Relaxed structures from a DFT study of WF6 adsorbed on bare wurtzite ZnO(10-10)

They can include metastable forms and reference structures, such as a clean host or a free molecule. Learned potentials proposed many of the starting structures, and made any amorphous part.

A slab (F6O64WZn64), relaxed in r2SCAN+rVV10 with the first 64 atoms held:
135
Lattice="12.9027 0 0 0 10.3924 0 0 0 30" pbc="T T F"
O 1.611 1.972 5
O 4.837 1.972 5
O 8.062 1.972 5
O 11.288 1.972 5
O 1.611 7.168 5
O 4.837 7.168 5
O 8.062 7.168 5
O 11.288 7.168 5
Zn 1.607 0.163 5.344
Zn 4.833 0.163 5.344
Zn 8.059 0.163 5.344
Zn 11.284 0.163 5.344
Zn 1.607 5.359 5.344
Zn 4.833 5.359 5.344
Zn 8.059 5.359 5.344
Zn 11.284 5.359 5.344
Zn 3.224 2.578 5.815
Zn 6.45 2.578 5.815
Zn 9.675 2.578 5.815
Zn 12.901 2.578 5.815
Zn 3.224 7.774 5.815
Zn 6.45 7.774 5.815
Zn 9.675 7.774 5.815
Zn 12.901 7.774 5.815
O 3.22 4.541 5.964
O 6.446 4.541 5.964
O 9.671 4.541 5.964
O 12.897 4.541 5.964
O 3.22 9.737 5.964
O 6.446 9.737 5.964
O 9.671 9.737 5.964
O 12.897 9.737 5.964
O 0.003 1.941 7.765
O 3.228 1.941 7.765
O 6.454 1.941 7.765
O 9.68 1.941 7.765
O 0.003 7.137 7.765
O 3.228 7.137 7.765
O 6.454 7.137 7.765
O 9.68 7.137 7.765
Zn -0.001 5.179 7.878
Zn 3.225 5.179 7.878
Zn 6.45 5.179 7.878
Zn 9.676 5.179 7.878
Zn -0.001 10.376 7.878
Zn 3.225 10.376 7.878
Zn 6.45 10.376 7.878
Zn 9.676 10.376 7.878
Zn 1.616 2.556 8.675
Zn 4.841 2.556 8.675
Zn 8.067 2.556 8.675
Zn 11.293 2.556 8.675
Zn 1.616 7.752 8.675
Zn 4.841 7.752 8.675
Zn 8.067 7.752 8.675
Zn 11.293 7.752 8.675
O 1.612 4.53 8.758
O 4.838 4.53 8.758
O 8.064 4.53 8.758
O 11.289 4.53 8.758
O 1.612 9.726 8.758
O 4.838 9.726 8.758
O 8.064 9.726 8.758
O 11.289 9.726 8.758
O 1.616 1.944 10.563
O 8.054 1.938 10.567
O 11.294 1.938 10.566
O 4.819 1.952 10.579
Zn 1.616 5.165 10.622
Zn 4.854 5.165 10.62
Zn 8.063 5.16 10.634
Zn 11.273 5.161 10.621
O 1.62 7.134 10.557
O 4.834 7.139 10.562
O 8.073 7.134 10.564
O 11.318 7.135 10.574
Zn 1.607 10.365 10.633
Zn 4.845 10.37 10.637
Zn 8.066 10.355 10.642
Zn 11.29 10.354 10.641
Zn 3.215 7.83 11.435
Zn 6.453 7.785 11.44
Zn 9.694 7.771 11.448
Zn 0.011 2.563 11.474
Zn 3.203 2.555 11.512
Zn 6.439 2.583 11.463
Zn 9.677 2.577 11.451
O -0.001 4.532 11.511
O 3.229 4.522 11.509
O 6.454 4.544 11.542
O 9.672 4.537 11.539
Zn 0.033 7.787 11.482
O 0.002 9.738 11.543
O 6.45 9.743 11.549
O 9.678 9.728 11.544
O 3.226 9.782 11.55
Zn 3.405 5.255 13.327
O 3.243 7.17 13.307
O 0.018 1.909 13.359
O 9.659 1.92 13.357
O 6.419 1.95 13.38
Zn 12.715 5.221 13.352
O 0.048 7.133 13.393
O 6.465 7.143 13.351
O 9.703 7.123 13.364
O 3.173 1.962 13.452
Zn 6.487 5.178 13.483
Zn 9.65 5.154 13.489
Zn 0.027 10.311 13.496
Zn 3.205 10.344 13.511
Zn 9.679 10.349 13.493
Zn 6.451 10.374 13.5
Zn 8.054 2.734 13.994
Zn 11.298 2.662 14.015
F 1.619 4.54 13.961
Zn 8.085 7.947 13.976
Zn 11.318 7.936 14.011
Zn 4.853 7.965 13.981
Zn 4.811 2.745 14.065
Zn 1.572 2.514 14.308
O 8.062 4.546 14.332
O 11.259 4.489 14.253
O 4.864 4.579 14.275
Zn 1.665 7.822 14.275
O 1.618 9.692 14.333
O 4.836 9.775 14.315
O 8.062 9.758 14.308
O 11.294 9.754 14.308
F 2.205 6.406 15.77
F 0.746 3.17 15.966
F 0.019 5.507 16.231
O 3.041 3.967 16.323
W 1.664 4.816 16.846
F 2.326 5.914 18.166
F 1.028 3.895 18.306
